Relaxed point defects in SnBa3S5 (P4/ncc)

Each is one defect in a periodic cell, named by the atoms that it adds and removes. Nearby atoms may have rearranged, and its site needn't be the most stable one. Unless it was free, the lattice is the bulk crystal's, which may come from another functional.

Ba in place of one S atom (Ba25S39Sn8, charge +3, atomic moments summing to 0.6 μB), relaxed in r2SCAN+rVV10:
72
Lattice="8.3876 8.3876 0 -8.3876 8.3876 0 0 0 14.5583" pbc="T T T"
Sn -2.046 2.146 0.047
Sn 2.148 6.172 0.062
Sn -6.052 6.409 0.082
Sn -2.209 10.426 0.057
Ba 2.072 10.545 0.13
S -3.409 3.551 1.405
S 0.78 13.454 1.438
S 3.397 7.612 1.475
S -0.803 9.121 1.451
S 1.061 4.69 1.638
S -3.543 11.667 1.627
S -0.653 1.052 1.661
S -5.423 8.251 1.852
S 2.112 10.499 3.427
Ba 2.057 2.183 3.62
Ba -1.146 3.749 3.632
Ba -0.707 11.823 3.608
Ba 3.368 13.366 3.647
Ba 0.491 15.682 3.646
Ba 3.71 5.332 3.657
Ba 0.787 7.661 3.658
Ba -3.083 8.936 3.651
Ba 4.935 9.202 3.655
S -2.126 6.325 4.216
S 6.274 6.326 4.249
S -0.426 1.203 5.577
S 1.14 4.674 5.605
S -5.352 7.95 5.629
S -3.775 11.441 5.629
S 3.232 7.741 5.797
S -0.641 9.382 5.794
S 4.855 11.641 5.793
S 0.929 13.257 5.808
Sn -1.975 2.123 7.179
Sn 2.126 6.186 7.199
Sn -6.313 6.407 7.196
Sn -2.216 10.456 7.193
Ba 2.089 10.485 7.382
Ba -2.096 6.287 7.497
Ba -2.078 14.651 7.51
Ba -6.289 10.469 7.754
S -0.797 3.462 8.738
S -4.949 5.134 8.666
S 0.754 7.419 8.69
S 5.191 9.115 8.668
S -0.972 11.812 8.696
S 3.478 5.004 8.753
S -3.373 9.096 8.757
S 0.712 15.951 8.755
S 2.089 10.422 10.68
Ba 4.924 11.785 10.835
Ba 0.79 4.96 10.904
S -2.089 6.269 10.894
Ba -4.985 7.548 10.904
Ba 3.47 7.648 10.906
Ba -0.709 9.094 10.906
S -6.277 10.47 10.872
Ba -3.405 11.781 10.918
Ba 0.753 13.26 10.914
Ba 7.634 9.116 10.958
S -2.091 14.653 10.956
S 3.295 13.252 12.913
S -0.786 3.396 13.033
S 3.474 4.981 13.068
S 0.789 7.438 13.139
S -3.442 9.106 13.082
S -0.867 11.692 13.116
S 0.843 15.928 13.078
S 5.062 9.167 13.154
Ba -2.174 6.205 14.049
Ba -6.318 10.447 14.036
Ba -1.986 14.654 14.17

Ba in place of one Sn atom (Ba25S40Sn7, charge -2), relaxed in r2SCAN+rVV10:
72
Lattice="8.3876 8.3876 0 -8.3876 8.3876 0 0 0 14.5583" pbc="T T T"
Sn -2.091 2.09 0
Sn 2.097 6.292 0.042
Ba -2.075 10.477 -0.001
Ba -6.215 10.512 0.27
Ba 2.04 10.459 0.26
S -3.224 3.545 1.483
S 0.739 5.021 1.494
S -4.932 7.504 1.483
S 3.474 7.546 1.488
S 7.424 9.02 1.482
S 0.727 13.455 1.475
S -0.763 8.787 1.758
S -3.437 12.128 1.762
S 2.061 2.07 3.48
S 2.13 10.503 3.467
Ba -4.919 4.943 3.645
Ba -3.38 9.102 3.631
Ba -0.815 11.86 3.635
Ba 0.727 16.017 3.649
Ba -0.748 3.46 3.665
Ba 4.944 9.113 3.663
Ba 3.423 5.031 3.784
Ba 0.773 7.541 3.795
S -2.115 6.225 4.113
S 6.311 6.343 4.109
S -0.64 1.001 5.777
S -5.127 7.718 5.756
S -0.647 9.351 5.806
S -3.539 11.613 5.804
S 4.833 11.572 5.775
S 0.941 13.244 5.756
S 0.871 4.87 5.896
S 3.331 7.704 5.895
Sn -6.287 6.288 7.223
Ba -2.08 6.283 7.266
Sn 2.1 6.289 7.333
Ba 6.275 6.297 7.266
Ba -6.294 10.464 7.294
Sn -2.095 10.482 7.278
Ba 2.105 10.496 7.303
Sn 6.29 10.481 7.275
S -4.872 5.056 8.662
S -0.957 11.924 8.75
S 0.683 15.91 8.659
S -1 3.544 8.777
S 3.531 5.132 8.802
S 0.667 7.447 8.801
S -3.232 9.042 8.752
S 5.191 9.033 8.779
S 2.041 2.116 10.449
S 2.157 10.464 10.456
Ba -5.033 7.615 10.772
Ba 0.848 13.358 10.762
Ba -0.727 0.75 10.89
Ba 0.755 4.916 10.908
Ba 3.441 7.661 10.91
Ba -0.719 9.202 10.921
Ba -3.47 11.768 10.924
Ba 4.927 11.831 10.895
S -2.072 6.255 11.076
S 6.273 6.326 11.07
S -3.758 9.153 12.796
S -0.428 11.833 12.789
S -0.642 3.229 13.075
S 3.318 4.935 13.073
S -7.55 7.661 13.066
S 0.873 7.653 13.079
S 4.842 9.349 13.073
S 3.36 13.311 13.066
Ba -2.116 6.348 14.293
Ba -2.068 14.605 14.283
Sn 2.094 14.676 14.515

Ba in place of one Sn atom (Ba25S40Sn7, charge -1, atomic moments summing to 0.6 μB), loosely relaxed in r2SCAN+rVV10:
72
Lattice="8.3876 8.3876 0 -8.3876 8.3876 0 0 0 14.5583" pbc="T T T"
Sn 2.053 6.306 0.053
Ba -5.851 10.486 0.252
Ba -1.113 10.081 0.447
S -3.251 3.48 1.388
S 3.675 7.338 1.418
S 0.624 13.425 1.398
S 0.969 4.831 1.528
S 7.443 9.018 1.523
S -5.069 7.472 1.571
S -3.216 11.691 1.721
S -1.583 7.642 2.02
S 1.733 10.356 2.744
Ba 4.843 9.135 3.541
Ba 3.345 13.21 3.482
S 2.021 2.092 3.562
Ba -0.769 3.457 3.641
Ba 3.51 4.92 3.618
Ba 0.794 7.564 3.719
Ba 0.724 16.038 3.691
Ba -3.553 9.155 3.791
Ba -0.876 12.016 3.787
S 6.287 6.409 4.109
S -2.227 6.179 4.208
S -0.77 0.999 5.749
S 4.679 11.619 5.743
S 0.916 4.957 5.823
S -0.661 9.352 5.778
S 1.053 13.139 5.781
S -5.176 7.728 5.851
S 3.315 7.822 5.867
S -3.493 11.763 5.898
Sn 6.179 10.524 7.211
Ba 2.048 2.121 7.322
Sn 2.118 6.36 7.29
Ba 6.207 6.353 7.32
Sn -2.053 10.519 7.292
Sn 2.079 14.65 7.279
Ba -2.096 6.371 7.462
Ba 2.09 10.5 7.613
S 0.618 15.905 8.645
S -0.939 3.498 8.682
S -4.915 5.117 8.799
S 3.463 5.131 8.798
S 0.766 7.59 8.809
S -3.272 9.145 8.761
S 5.03 9.202 8.806
S -0.815 11.878 8.766
S 2.08 2.143 10.533
Ba -0.733 0.797 10.837
Ba 0.789 4.914 10.83
S -2.04 6.289 10.844
S 2.172 10.525 10.828
Ba 0.76 13.463 10.845
Ba -3.402 3.482 10.877
Ba 3.445 7.655 10.946
Ba -4.933 7.782 10.947
S 6.254 6.386 10.96
Ba -0.754 9.228 10.958
Ba -3.388 11.824 11.011
S -0.701 11.917 12.81
S -0.711 3.396 13.011
S 3.233 5.027 12.979
S -5.109 5.129 12.964
S -3.306 9.201 13.026
S 5.06 9.299 12.98
S -7.539 7.826 13.051
S 0.797 7.829 13.274
Ba -2.266 6.21 14.022
Ba 2.432 10.711 14.176
Ba -2.104 14.496 14.242
Sn -1.943 2.069 14.526
Sn 1.958 14.77 14.544

Sn in place of one S atom (Ba24S39Sn9, charge -2), loosely relaxed in r2SCAN+rVV10:
72
Lattice="8.3876 8.3876 0 -8.3876 8.3876 0 0 0 14.5583" pbc="T T T"
Sn -2.196 10.418 0.018
Ba 2.088 2.103 0.208
S 7.658 9.076 1.342
S 3.554 7.345 1.4
S 0.735 13.554 1.419
S -2.988 3.656 1.506
S 0.669 5.072 1.545
S -4.865 7.556 1.513
S -0.995 9.043 1.506
S -3.364 11.838 1.494
S 2.183 10.525 2.99
Ba 5.118 9.244 3.226
S 2.129 2.132 3.471
Ba -0.654 11.794 3.525
Ba -4.912 4.922 3.588
Ba -7.601 7.667 3.638
Ba 0.793 7.725 3.625
S -2.006 14.637 3.638
Ba 3.492 5 3.675
Ba -3.432 9.148 3.743
Ba -0.651 3.552 3.874
S -2.082 6.382 3.976
S -3.276 3.567 5.715
S 0.913 13.23 5.742
S -0.665 0.848 5.765
S 1.049 5.195 5.846
S -5.167 7.733 5.849
Sn 3.54 8.295 5.765
S -0.593 9.401 5.818
S -3.428 11.75 5.809
Ba -1.979 14.603 6.886
Sn 5.709 9.984 6.976
Ba -1.927 6.146 7.218
Sn -2.088 10.487 7.292
Sn 2.071 14.636 7.266
Ba 1.894 2.193 7.385
Sn 2.424 6.521 7.393
Ba 1.916 10.546 7.86
S -1.103 3.158 8.589
S -3.215 9.005 8.732
S -4.985 5.029 8.792
S 0.575 15.715 8.754
S 3.353 4.893 8.903
S 0.751 7.47 8.933
S -0.959 11.89 8.852
S 4.872 9.18 9.13
Ba 0.625 4.766 10.642
S -6.302 10.358 10.561
Ba -4.964 7.611 10.833
Ba 7.581 9.106 10.841
Ba -3.479 11.794 10.95
Ba 4.944 11.825 10.906
Ba -0.796 9.073 10.954
S 2.013 10.513 11.024
Ba 0.671 13.351 11.022
S -2.128 6.263 11.123
Ba 3.389 7.511 11.086
S 6.243 6.258 11.371
S -0.624 3.313 13.01
S 3.086 4.733 13.022
S -7.423 7.715 13.008
S 0.824 7.649 13.149
S -3.545 9.209 13.06
S 4.886 9.371 13.144
S -0.811 11.646 13.113
S 3.367 13.337 13.097
Ba -2.056 6.289 14.365
Ba 2.038 10.513 14.417
Sn -1.993 2.161 14.524
Sn -6.229 6.377 14.54
Sn 2.046 6.192 14.556
Ba -2.054 14.63 14.555

Sn in place of one S atom (Ba24S39Sn9, charge -1, atomic moments summing to 0.5 μB), loosely relaxed in r2SCAN+rVV10:
72
Lattice="8.3876 8.3876 0 -8.3876 8.3876 0 0 0 14.5583" pbc="T T T"
Sn 2.077 6.205 -0.001
Sn -2.187 10.494 0.022
Sn 2.008 14.744 0.021
Ba 2.055 2.102 0.17
S -3.05 3.765 1.411
S 7.568 9.13 1.393
S 0.66 5.048 1.481
S 3.597 7.235 1.486
S -4.961 7.518 1.513
S -1.008 9.081 1.494
S -3.294 11.96 1.498
S 0.464 13.661 1.454
S 2.05 10.586 2.976
Ba 4.86 9.5 3.053
S -6.252 10.481 3.386
Ba -4.924 4.973 3.64
Ba 0.816 7.683 3.579
Ba -0.721 11.87 3.628
Ba 3.443 4.853 3.692
Ba -7.698 7.699 3.691
Ba -3.442 9.125 3.683
Ba -0.672 3.559 3.825
S -2.075 6.372 3.979
S 6.181 6.493 4.233
Sn 4.295 7.746 5.592
S 4.948 11.711 5.712
S -0.335 1.142 5.788
S 1.071 5.194 5.81
S -5.143 7.658 5.771
S -0.426 9.406 5.774
S 0.914 13.179 5.841
S -3.346 11.65 5.856
Sn 5.975 9.89 6.968
Ba -1.98 6.032 7.205
Sn 2.355 6.67 7.323
Sn -1.998 10.315 7.279
Sn 2.092 14.653 7.268
Ba 2.07 2.264 7.426
Ba 2.086 10.523 7.724
Ba -2.011 14.325 7.675
S -1.091 3.186 8.613
S -3.254 8.911 8.689
S -4.963 5.032 8.797
S 0.672 15.771 8.796
S 3.365 5.019 8.853
S 0.624 7.467 8.92
S -0.854 11.634 8.917
S 4.811 9.263 9.044
Ba 0.634 4.811 10.647
S -6.298 10.388 10.606
Ba 7.588 9.164 10.801
Ba -4.977 7.611 10.891
Ba -3.524 11.747 10.901
Ba 4.931 11.837 10.941
Ba 3.349 7.562 11.011
Ba -0.821 9.058 10.978
S 2.029 10.494 10.977
Ba 0.733 13.328 10.978
S -2.132 14.637 11.023
S -2.153 6.258 11.198
S -0.614 3.287 12.974
S 3.221 4.837 13.005
S -7.548 7.686 13.002
S -0.865 11.724 13.049
S -3.572 9.259 13.106
S 3.25 13.337 13.128
S 0.85 7.666 13.158
S 4.885 9.319 13.158
Ba 6.251 6.314 14.244
Ba 1.95 10.54 14.347
Ba -2.088 6.361 14.372
Sn -2.009 2.2 14.505

Sn in place of one S atom (Ba24S39Sn9, charge -3, atomic moments summing to 0.6 μB), loosely relaxed in r2SCAN+rVV10:
72
Lattice="8.3876 8.3876 0 -8.3876 8.3876 0 0 0 14.5583" pbc="T T T"
Sn 2.061 6.207 0.007
Sn -2.194 10.433 0.014
Ba -2.066 14.636 0.012
Ba 2.085 2.111 0.188
S 7.647 9.082 1.348
S 3.562 7.345 1.425
S 0.738 13.538 1.396
S -3.014 3.662 1.496
S 0.67 5.084 1.539
S -4.843 7.548 1.495
S -1.005 9.049 1.506
S -3.349 11.854 1.497
S 2.17 10.528 2.984
Ba 5.12 9.262 3.287
S -6.225 10.523 3.396
Ba -0.649 11.8 3.526
Ba -4.9 4.917 3.61
Ba -7.547 7.653 3.593
Ba 0.795 7.724 3.631
S -1.988 14.634 3.61
Ba 3.489 5.003 3.689
Ba -3.423 9.159 3.735
Ba -0.657 3.528 3.836
S -2.075 6.395 3.954
S -0.564 0.87 5.602
S -3.295 3.498 5.684
S 0.919 13.24 5.738
S -5.129 7.715 5.842
Sn 3.546 8.193 5.755
S -0.567 9.422 5.814
S -3.404 11.761 5.806
S 0.99 5.101 5.858
Ba -1.961 14.673 6.842
Sn 5.805 9.925 7.045
Ba -1.958 6.073 7.188
Sn -2.073 10.488 7.289
Sn 2.076 14.645 7.259
Ba 1.84 2.19 7.392
Sn 2.368 6.483 7.366
Ba 1.984 10.504 7.852
S -1.055 3.218 8.668
S -3.201 8.999 8.727
S 0.58 15.75 8.733
S -4.988 5.037 8.795
S -0.936 11.892 8.839
S 3.318 4.879 8.9
S 0.72 7.458 8.928
S 4.79 9.227 9.296
S -6.308 10.354 10.586
Ba 0.633 4.79 10.692
Ba -4.962 7.62 10.833
Ba 7.536 9.106 10.837
Ba -3.482 11.797 10.931
Ba 4.936 11.834 10.931
Ba -0.8 9.081 10.951
S 1.968 10.538 11.044
Ba 0.665 13.37 11.007
Ba 3.353 7.49 11.085
S -2.133 6.28 11.17
S 6.236 6.248 11.382
S -0.638 3.303 13.022
S 3.102 4.727 13.046
S -7.425 7.731 13.001
S -3.551 9.226 13.056
S -0.818 11.669 13.106
S 3.354 13.351 13.086
S 0.818 7.659 13.167
S 4.861 9.363 13.159
Ba -2.053 6.294 14.387
Ba 2.036 10.532 14.413
Sn -2.018 2.15 14.531
Sn -6.236 6.387 14.533

Sn in place of one Ba atom (Ba23S40Sn9, charge +2), relaxed in r2SCAN+rVV10:
72
Lattice="8.3876 8.3876 0 -8.3876 8.3876 0 0 0 14.5583" pbc="T T T"
Sn -2.12 10.47 0.047
Sn -2.087 2.126 0.054
Sn 1.997 6.133 0.092
Sn -6.322 6.358 0.05
S 0.268 5.034 1.226
S -0.761 0.813 1.549
S -3.192 3.605 1.508
S -0.938 8.99 1.471
S -2.967 12.116 1.527
S 0.618 13.561 1.502
S -5.037 7.648 1.562
S 3.488 6.67 1.933
S 2.48 2.642 3.041
S 2.153 10.401 3.073
Ba 4.859 9.071 3.546
Sn 3.778 4.612 3.638
Ba -4.91 4.909 3.634
Ba 0.83 7.558 3.638
Ba -0.604 11.675 3.599
Ba 0.743 15.99 3.638
Ba -0.677 3.526 3.722
Ba -3.297 8.988 3.672
S 5.751 5.912 4.231
S -2.017 6.231 4.196
S 1.718 4.898 5.344
S 7.58 9.157 5.724
S -3.729 11.355 5.743
S 0.746 13.396 5.723
S -5.197 7.763 5.757
S -0.613 9.319 5.802
S 4.775 11.578 5.766
S 3.35 8.116 6.039
Sn 2.255 6.391 7.182
Sn -2.085 10.508 7.227
Sn 6.257 10.476 7.218
Sn 2.027 14.704 7.225
Ba -2.214 6.371 7.357
Ba 6.256 6.375 7.516
Ba -6.248 10.465 7.578
Ba 2.047 10.556 7.566
S -0.746 3.577 8.447
S -5.004 5.08 8.73
S 0.67 7.384 8.672
S -0.899 11.894 8.742
S 3.463 5.076 8.754
S -3.289 9.171 8.799
S 0.748 15.944 8.781
S 5.143 9.255 8.918
S 2.078 2.114 10.817
S 2.096 10.496 10.808
Ba -0.744 0.743 10.916
Ba -3.48 3.481 10.916
Ba 0.733 4.942 10.857
Ba -4.953 7.659 10.91
Ba -0.716 9.103 10.916
Ba -3.447 11.83 10.916
Ba 0.729 13.339 10.924
S -2.108 6.294 11.021
S 6.272 6.305 11.009
Ba 3.446 7.654 10.976
S -0.869 3.241 12.911
S -0.786 11.669 13.028
S 3.312 4.926 13.078
S -7.563 7.635 13.052
S -3.514 9.285 13.097
S 3.31 13.398 13.102
S 1.004 7.718 13.162
S 4.808 9.124 13.393
Ba -2.08 14.63 14.244
Ba 2.01 2.13 14.323
Ba -2.171 6.338 14.26
Ba 2.017 10.604 14.472

Sn in place of one Ba atom (Ba23S40Sn9, charge +1, atomic moments summing to 0.7 μB), relaxed in r2SCAN+rVV10:
72
Lattice="8.3876 8.3876 0 -8.3876 8.3876 0 0 0 14.5583" pbc="T T T"
Sn -2.111 2.118 0.035
Sn -6.325 6.333 0.032
Sn -2.111 10.45 0.036
Sn 2.012 6.201 0.06
S 0.34 5.053 1.247
S -3.209 3.603 1.49
S -0.925 8.999 1.478
S 7.563 9.16 1.519
S -3.108 12.009 1.517
S 0.627 13.537 1.489
S -5.005 7.564 1.56
S 3.522 6.857 1.793
S 2.134 10.426 3.122
S 2.339 2.428 3.19
Sn 3.768 4.621 3.636
Ba 0.863 7.522 3.637
Ba 4.875 9.083 3.577
Ba -0.65 11.71 3.609
Ba 3.48 13.292 3.635
Ba 0.705 16.023 3.641
Ba -0.694 3.513 3.69
Ba -3.333 9.037 3.667
S 5.981 6.057 4.077
S -2.045 6.251 4.145
S 1.517 4.861 5.489
S 0.828 13.364 5.724
S -0.766 0.839 5.754
S -5.175 7.762 5.769
S -0.62 9.299 5.797
S -3.609 11.508 5.758
S 4.778 11.595 5.785
S 3.338 8.038 6.018
Sn 2.187 6.373 7.212
Sn -2.061 10.495 7.241
Sn 6.264 10.499 7.239
Sn 2.055 14.705 7.239
Ba 6.23 6.335 7.346
Ba -2.176 6.357 7.315
Ba -6.25 10.501 7.52
Ba 2.066 10.536 7.55
S -0.791 3.569 8.551
S -4.975 5.084 8.744
S 0.656 7.404 8.725
S -0.877 11.892 8.747
S 3.462 5.097 8.769
S -3.286 9.158 8.789
S 0.716 15.914 8.767
S 5.155 9.214 8.89
S 2.082 2.101 10.751
S 2.091 10.503 10.775
Ba -0.74 0.739 10.91
Ba -3.462 3.462 10.916
Ba 0.737 4.934 10.891
Ba -4.957 7.656 10.903
Ba 3.452 7.65 10.941
Ba -0.726 9.11 10.918
Ba -3.455 11.838 10.916
Ba 0.732 13.342 10.928
S -2.115 6.297 11.061
S 6.284 6.301 11.075
S -0.83 3.226 12.937
S -0.778 11.671 13.037
S 3.289 4.923 13.063
S -7.539 7.666 13.062
S 0.986 7.737 13.109
S -3.516 9.266 13.093
S 3.307 13.371 13.085
S 4.814 9.172 13.288
Ba -2.157 6.322 14.284
Ba -2.114 14.632 14.304
Ba 2.043 2.155 14.488
Ba 2.029 10.574 14.512
